Relaxed structures from a DFT study of SiCl4 adsorbed on bare W(110)

They can include metastable forms and reference structures, such as a clean host or a free molecule. Learned potentials proposed many of the starting structures, and made any amorphous part.

A slab (Cl4SiW64), relaxed in r2SCAN+rVV10 with the first 32 atoms held:
69
Lattice="10.9511 0 0 -3.6504 10.3248 0 0 0 28" pbc="T T F"
W 0.913 1.291 5
W 3.65 1.291 5
W 6.388 1.291 5
W 9.126 1.291 5
W 0 3.872 5
W 2.738 3.872 5
W 5.476 3.872 5
W 8.213 3.872 5
W -0.913 6.453 5
W 1.825 6.453 5
W 4.563 6.453 5
W 7.301 6.453 5
W -1.825 9.034 5
W 0.913 9.034 5
W 3.65 9.034 5
W 6.388 9.034 5
W 0 0 7.235
W 2.738 0 7.235
W 5.476 0 7.235
W 8.213 0 7.235
W -0.913 2.581 7.235
W 1.825 2.581 7.235
W 4.563 2.581 7.235
W 7.301 2.581 7.235
W -1.825 5.162 7.235
W 0.913 5.162 7.235
W 3.65 5.162 7.235
W 6.388 5.162 7.235
W -2.738 7.744 7.235
W 0 7.744 7.235
W 2.738 7.744 7.235
W 5.476 7.744 7.235
W 0.914 1.291 9.479
W 3.646 1.294 9.476
W 6.389 1.29 9.474
W 9.125 1.292 9.48
W 0.007 3.87 9.484
W 2.731 3.877 9.491
W 5.471 3.874 9.476
W 8.213 3.871 9.469
W 1.829 6.447 9.484
W -0.91 6.451 9.472
W 4.563 6.452 9.479
W 7.301 6.454 9.474
W -1.825 9.034 9.474
W 0.913 9.035 9.469
W 3.648 9.034 9.48
W 6.388 9.034 9.483
W 5.475 0.002 11.642
W 8.212 0.001 11.649
W 4.584 2.566 11.611
W 7.299 2.582 11.642
W 10.019 2.571 11.624
W 6.402 5.168 11.626
W 9.109 5.158 11.624
W -2.734 7.741 11.643
W -0.002 7.761 11.623
W 2.741 7.766 11.624
W 5.483 7.752 11.639
W -0.913 10.309 11.626
W 7.296 10.315 11.639
W 1.823 2.567 11.689
W 0.897 5.174 11.671
W 3.663 5.169 11.688
Cl 1.927 2.384 14.46
Cl 3.871 5.132 14.46
Cl 0.568 5.408 14.484
Si 2.138 4.296 15.154
Cl 2.17 4.274 17.172

A slab (Cl4SiW64), relaxed in r2SCAN+rVV10 with the first 32 atoms held:
69
Lattice="10.9511 0 0 -3.6504 10.3248 0 0 0 28" pbc="T T F"
W 0.913 1.291 5
W 3.65 1.291 5
W 6.388 1.291 5
W 9.126 1.291 5
W 0 3.872 5
W 2.738 3.872 5
W 5.476 3.872 5
W 8.213 3.872 5
W -0.913 6.453 5
W 1.825 6.453 5
W 4.563 6.453 5
W 7.301 6.453 5
W -1.825 9.034 5
W 0.913 9.034 5
W 3.65 9.034 5
W 6.388 9.034 5
W 0 0 7.235
W 2.738 0 7.235
W 5.476 0 7.235
W 8.213 0 7.235
W -0.913 2.581 7.235
W 1.825 2.581 7.235
W 4.563 2.581 7.235
W 7.301 2.581 7.235
W -1.825 5.162 7.235
W 0.913 5.162 7.235
W 3.65 5.162 7.235
W 6.388 5.162 7.235
W -2.738 7.744 7.235
W 0 7.744 7.235
W 2.738 7.744 7.235
W 5.476 7.744 7.235
W 0.914 1.291 9.48
W 3.65 1.29 9.47
W 6.388 1.292 9.474
W 9.126 1.29 9.483
W 0 3.873 9.479
W 2.734 3.878 9.484
W 5.473 3.874 9.473
W 8.213 3.871 9.474
W 1.832 6.448 9.49
W -0.908 6.45 9.476
W 4.556 6.455 9.484
W 7.301 6.453 9.469
W -1.827 9.035 9.474
W 0.917 9.03 9.476
W 3.649 9.034 9.479
W 6.389 9.033 9.48
W 0.001 -0.001 11.649
W 5.476 0.016 11.625
W 8.218 0.009 11.639
W 1.822 2.559 11.624
W 4.565 2.564 11.624
W 7.296 2.585 11.643
W 10.031 2.573 11.639
W 6.405 5.166 11.624
W 9.111 5.157 11.625
W -2.736 7.744 11.642
W -0.021 7.759 11.61
W 5.495 7.754 11.624
W -0.912 10.323 11.642
W 0.899 5.156 11.688
W 3.665 5.152 11.672
W 2.74 7.758 11.688
Cl 3.988 4.924 14.484
Cl 0.683 5.2 14.459
Cl 2.627 7.948 14.458
Si 2.417 6.035 15.151
Cl 2.38 6.062 17.169

A slab (Cl4SiW64), relaxed in r2SCAN+rVV10 with the first 32 atoms held:
69
Lattice="10.9511 0 0 -3.6504 10.3248 0 0 0 28" pbc="T T F"
W 0.913 1.291 5
W 3.65 1.291 5
W 6.388 1.291 5
W 9.126 1.291 5
W 0 3.872 5
W 2.738 3.872 5
W 5.476 3.872 5
W 8.213 3.872 5
W -0.913 6.453 5
W 1.825 6.453 5
W 4.563 6.453 5
W 7.301 6.453 5
W -1.825 9.034 5
W 0.913 9.034 5
W 3.65 9.034 5
W 6.388 9.034 5
W 0 0 7.235
W 2.738 0 7.235
W 5.476 0 7.235
W 8.213 0 7.235
W -0.913 2.581 7.235
W 1.825 2.581 7.235
W 4.563 2.581 7.235
W 7.301 2.581 7.235
W -1.825 5.162 7.235
W 0.913 5.162 7.235
W 3.65 5.162 7.235
W 6.388 5.162 7.235
W -2.738 7.744 7.235
W 0 7.744 7.235
W 2.738 7.744 7.235
W 5.476 7.744 7.235
W 0.913 1.29 9.483
W 3.652 1.291 9.48
W 6.388 1.29 9.47
W 9.126 1.291 9.474
W -0.001 3.871 9.474
W 2.738 3.873 9.479
W 5.471 3.877 9.484
W 8.211 3.874 9.473
W 4.57 6.448 9.49
W -0.912 6.453 9.469
W 1.83 6.45 9.476
W 7.294 6.455 9.484
W -1.825 9.032 9.48
W 0.911 9.035 9.474
W 3.655 9.03 9.476
W 6.387 9.034 9.479
W 0.005 0.009 11.639
W 8.214 0.015 11.626
W 1.818 2.573 11.639
W 4.56 2.559 11.623
W 7.303 2.563 11.624
W 10.034 2.584 11.643
W -1.808 5.166 11.623
W 0.898 5.157 11.626
W 0.002 7.744 11.642
W -2.718 7.754 11.623
W 2.717 7.758 11.611
W -0.911 10.324 11.649
W 1.826 10.323 11.642
W 3.637 5.155 11.688
W 6.404 5.151 11.672
W 5.478 7.758 11.688
Cl 6.736 4.917 14.472
Cl 3.431 5.193 14.461
Cl 5.373 7.94 14.46
Si 5.167 6.026 15.152
Cl 5.139 6.046 17.169

A slab (Cl4SiW64), relaxed in r2SCAN+rVV10 with the first 32 atoms held:
69
Lattice="10.9511 0 0 -3.6504 10.3248 0 0 0 28" pbc="T T F"
W 0.913 1.291 5
W 3.65 1.291 5
W 6.388 1.291 5
W 9.126 1.291 5
W 0 3.872 5
W 2.738 3.872 5
W 5.476 3.872 5
W 8.213 3.872 5
W -0.913 6.453 5
W 1.825 6.453 5
W 4.563 6.453 5
W 7.301 6.453 5
W -1.825 9.034 5
W 0.913 9.034 5
W 3.65 9.034 5
W 6.388 9.034 5
W 0 0 7.235
W 2.738 0 7.235
W 5.476 0 7.235
W 8.213 0 7.235
W -0.913 2.581 7.235
W 1.825 2.581 7.235
W 4.563 2.581 7.235
W 7.301 2.581 7.235
W -1.825 5.162 7.235
W 0.913 5.162 7.235
W 3.65 5.162 7.235
W 6.388 5.162 7.235
W -2.738 7.744 7.235
W 0 7.744 7.235
W 2.738 7.744 7.235
W 5.476 7.744 7.235
W 9.126 1.291 9.448
W 0.917 1.275 9.483
W 3.649 1.292 9.483
W 6.385 1.308 9.477
W -0.012 3.846 9.459
W 2.736 3.872 9.499
W 5.47 3.891 9.463
W 8.209 3.872 9.481
W -0.902 6.437 9.496
W 1.824 6.452 9.472
W 4.554 6.467 9.498
W 7.302 6.453 9.462
W -1.807 9.008 9.466
W 0.917 9.029 9.492
W 6.395 9.035 9.483
W 3.668 9.057 9.459
W 0.018 0.007 11.615
W 5.475 0.015 11.621
W 8.204 0.04 11.64
W -0.893 2.53 11.632
W 7.262 2.563 11.618
W 6.352 5.162 11.626
W -2.697 7.747 11.627
W 1.812 2.563 11.651
W 4.566 2.603 11.684
W 0.884 5.08 11.693
W 3.612 5.175 11.7
W 9.039 5.193 11.657
W 5.57 7.708 11.667
W 0.056 7.761 11.715
W 2.781 7.821 11.705
W -0.884 10.28 11.684
Si 1.818 6.452 13.452
Cl 3.095 1.675 13.578
Cl -0.723 4.167 13.557
Cl 4.369 8.737 13.565
Cl 1.825 6.445 15.505

A slab (Cl4SiW64), relaxed in rev-vdW-DF2 with the first 32 atoms held:
69
Lattice="10.9873 0 0 -3.6624 10.3589 0 0 0 28.0924" pbc="T T F"
W 0.916 1.295 5.016
W 3.662 1.295 5.016
W 6.409 1.295 5.016
W 9.156 1.295 5.016
W 0 3.885 5.016
W 2.747 3.885 5.016
W 5.494 3.885 5.016
W 8.24 3.885 5.016
W -0.916 6.474 5.016
W 1.831 6.474 5.016
W 4.578 6.474 5.016
W 7.325 6.474 5.016
W -1.831 9.064 5.016
W 0.916 9.064 5.016
W 3.662 9.064 5.016
W 6.409 9.064 5.016
W 0 0 7.259
W 2.747 0 7.259
W 5.494 0 7.259
W 8.24 0 7.259
W -0.916 2.59 7.259
W 1.831 2.59 7.259
W 4.578 2.59 7.259
W 7.325 2.59 7.259
W -1.831 5.179 7.259
W 0.916 5.179 7.259
W 3.662 5.179 7.259
W 6.409 5.179 7.259
W -2.747 7.77 7.259
W 0 7.77 7.259
W 2.747 7.77 7.259
W 5.494 7.77 7.259
W 0.917 1.296 9.507
W 3.658 1.298 9.503
W 6.411 1.294 9.501
W 9.156 1.296 9.507
W 0.007 3.883 9.512
W 2.739 3.89 9.517
W 5.489 3.888 9.503
W 8.239 3.883 9.497
W -0.912 6.472 9.5
W 1.835 6.469 9.512
W 4.578 6.472 9.507
W 7.326 6.475 9.502
W -1.832 9.063 9.502
W 0.916 9.066 9.497
W 3.661 9.063 9.507
W 6.409 9.064 9.51
W 4.598 2.575 11.642
W 5.492 0.001 11.674
W 8.239 0.001 11.683
W 1.828 2.574 11.717
W 7.323 2.591 11.674
W 10.052 2.578 11.659
W 0.901 5.19 11.703
W 3.676 5.187 11.717
W 6.423 5.186 11.659
W 9.139 5.175 11.656
W -2.743 7.766 11.676
W -0.001 7.786 11.656
W 2.751 7.792 11.659
W 5.502 7.778 11.674
W -0.917 10.343 11.66
W 7.319 10.348 11.674
Cl 1.941 2.377 14.473
Cl 3.9 5.145 14.473
Cl 0.569 5.426 14.48
Si 2.15 4.307 15.193
Cl 2.178 4.287 17.229

A slab (Cl4SiW64), relaxed in vdW-DF2 with the first 32 atoms held:
69
Lattice="11.2424 0 0 -3.7475 10.5994 0 0 0 28.7448" pbc="T T F"
W 0.937 1.325 5.133
W 3.747 1.325 5.133
W 6.558 1.325 5.133
W 9.369 1.325 5.133
W 0 3.975 5.133
W 2.811 3.975 5.133
W 5.622 3.975 5.133
W 8.431 3.975 5.133
W -0.937 6.625 5.133
W 1.873 6.625 5.133
W 4.684 6.625 5.133
W 7.495 6.625 5.133
W -1.874 9.274 5.133
W 0.937 9.274 5.133
W 3.747 9.274 5.133
W 6.558 9.274 5.133
W 0 0 7.428
W 2.811 0 7.428
W 5.622 0 7.428
W 8.431 0 7.428
W -0.937 2.65 7.428
W 1.873 2.65 7.428
W 4.684 2.65 7.428
W 7.495 2.65 7.428
W -1.874 5.299 7.428
W 0.937 5.299 7.428
W 3.747 5.299 7.428
W 6.558 5.299 7.428
W -2.811 7.95 7.428
W 0 7.95 7.428
W 2.811 7.95 7.428
W 5.622 7.95 7.428
W 0.938 1.326 9.731
W 3.748 1.325 9.729
W 6.559 1.324 9.729
W 9.369 1.325 9.731
W 0 3.975 9.73
W 2.81 3.975 9.732
W 5.622 3.974 9.729
W 8.432 3.975 9.729
W -0.938 6.625 9.728
W 1.873 6.624 9.73
W 4.684 6.623 9.731
W 7.495 6.625 9.729
W -1.874 9.275 9.729
W 0.937 9.275 9.729
W 3.747 9.274 9.731
W 6.558 9.275 9.732
W 4.688 2.647 11.943
W 10.302 2.648 11.947
W 0.934 5.302 11.947
W 6.561 5.301 11.947
W 9.366 5.299 11.946
W 0 7.952 11.946
W 2.811 7.954 11.947
W -0.937 10.597 11.947
W 5.621 0 11.95
W 8.432 0 11.952
W 1.873 2.646 11.952
W 7.495 2.65 11.95
W 3.751 5.302 11.952
W -2.81 7.949 11.951
W 5.623 7.951 11.951
W 7.494 10.598 11.951
Cl 2.012 2.49 15.759
Cl 3.946 5.245 15.753
Cl 0.597 5.539 15.767
Si 2.188 4.424 16.455
Cl 2.198 4.421 18.51

A slab (Cl4SiW64), relaxed in rev-vdW-DF2 with the first 32 atoms held:
69
Lattice="10.9873 0 0 -3.6624 10.3589 0 0 0 28.0924" pbc="T T F"
W 0.916 1.295 5.016
W 3.662 1.295 5.016
W 6.409 1.295 5.016
W 9.156 1.295 5.016
W 0 3.885 5.016
W 2.747 3.885 5.016
W 5.494 3.885 5.016
W 8.24 3.885 5.016
W -0.916 6.474 5.016
W 1.831 6.474 5.016
W 4.578 6.474 5.016
W 7.325 6.474 5.016
W -1.831 9.064 5.016
W 0.916 9.064 5.016
W 3.662 9.064 5.016
W 6.409 9.064 5.016
W 0 0 7.259
W 2.747 0 7.259
W 5.494 0 7.259
W 8.24 0 7.259
W -0.916 2.59 7.259
W 1.831 2.59 7.259
W 4.578 2.59 7.259
W 7.325 2.59 7.259
W -1.831 5.179 7.259
W 0.916 5.179 7.259
W 3.662 5.179 7.259
W 6.409 5.179 7.259
W -2.747 7.77 7.259
W 0 7.77 7.259
W 2.747 7.77 7.259
W 5.494 7.77 7.259
W 0.92 1.278 9.51
W 3.662 1.296 9.51
W 6.406 1.313 9.504
W 9.156 1.296 9.477
W -0.011 3.858 9.482
W 2.746 3.884 9.524
W 5.487 3.903 9.493
W 8.236 3.885 9.509
W -0.905 6.459 9.524
W 1.83 6.473 9.501
W 4.568 6.489 9.527
W 7.326 6.474 9.493
W -1.812 9.038 9.496
W 0.919 9.06 9.518
W 3.681 9.087 9.483
W 6.416 9.065 9.512
W 0.018 0.006 11.65
W 5.494 0.018 11.654
W 8.227 0.037 11.672
W -0.893 2.541 11.666
W 1.81 2.577 11.679
W 4.58 2.608 11.716
W 7.286 2.57 11.652
W 0.886 5.092 11.719
W 3.629 5.192 11.73
W 6.374 5.178 11.665
W 9.064 5.214 11.689
W 5.594 7.73 11.7
W -2.707 7.773 11.665
W 0.056 7.788 11.747
W 2.788 7.852 11.731
W -0.882 10.315 11.717
Si 1.83 6.468 13.492
Cl 3.078 1.702 13.624
Cl -0.75 4.189 13.607
Cl 4.395 8.757 13.61
Cl 1.865 6.451 15.563

A slab (Cl4SiW64), relaxed in vdW-DF2 with the first 32 atoms held:
69
Lattice="11.2424 0 0 -3.7475 10.5994 0 0 0 28.7448" pbc="T T F"
W 0.937 1.325 5.133
W 3.747 1.325 5.133
W 6.558 1.325 5.133
W 9.369 1.325 5.133
W 0 3.975 5.133
W 2.811 3.975 5.133
W 5.622 3.975 5.133
W 8.431 3.975 5.133
W -0.937 6.625 5.133
W 1.873 6.625 5.133
W 4.684 6.625 5.133
W 7.495 6.625 5.133
W -1.874 9.274 5.133
W 0.937 9.274 5.133
W 3.747 9.274 5.133
W 6.558 9.274 5.133
W 0 0 7.428
W 2.811 0 7.428
W 5.622 0 7.428
W 8.431 0 7.428
W -0.937 2.65 7.428
W 1.873 2.65 7.428
W 4.684 2.65 7.428
W 7.495 2.65 7.428
W -1.874 5.299 7.428
W 0.937 5.299 7.428
W 3.747 5.299 7.428
W 6.558 5.299 7.428
W -2.811 7.95 7.428
W 0 7.95 7.428
W 2.811 7.95 7.428
W 5.622 7.95 7.428
W 0.941 1.316 9.736
W 3.742 1.328 9.738
W 6.544 1.338 9.716
W 9.358 1.344 9.726
W -0.019 3.947 9.693
W 2.808 3.965 9.741
W 5.617 3.984 9.726
W 8.423 3.977 9.743
W -0.937 6.624 9.727
W 1.866 6.627 9.724
W 7.492 6.628 9.723
W -1.852 9.253 9.726
W 0.942 9.266 9.741
W 3.767 9.296 9.713
W 6.564 9.278 9.732
W 4.673 6.639 9.751
W 5.618 0.016 11.918
W 8.406 0.024 11.938
W 0.903 5.242 11.925
W 6.472 5.346 11.939
W -2.783 7.944 11.938
W 7.493 10.594 11.914
W -0.873 2.594 11.951
W 7.427 2.642 11.979
W 1.793 2.691 11.97
W 4.719 2.672 11.984
W 3.723 5.329 11.99
W 9.326 5.331 11.951
W 5.715 7.915 11.984
W 0.036 7.97 12.034
W 2.832 8.024 12.025
W -0.908 10.542 11.985
Si 1.757 6.604 13.792
Cl 3.113 1.814 13.972
Cl 9.038 3.49 13.964
Cl 4.526 8.96 14.002
Cl 1.904 6.626 15.891
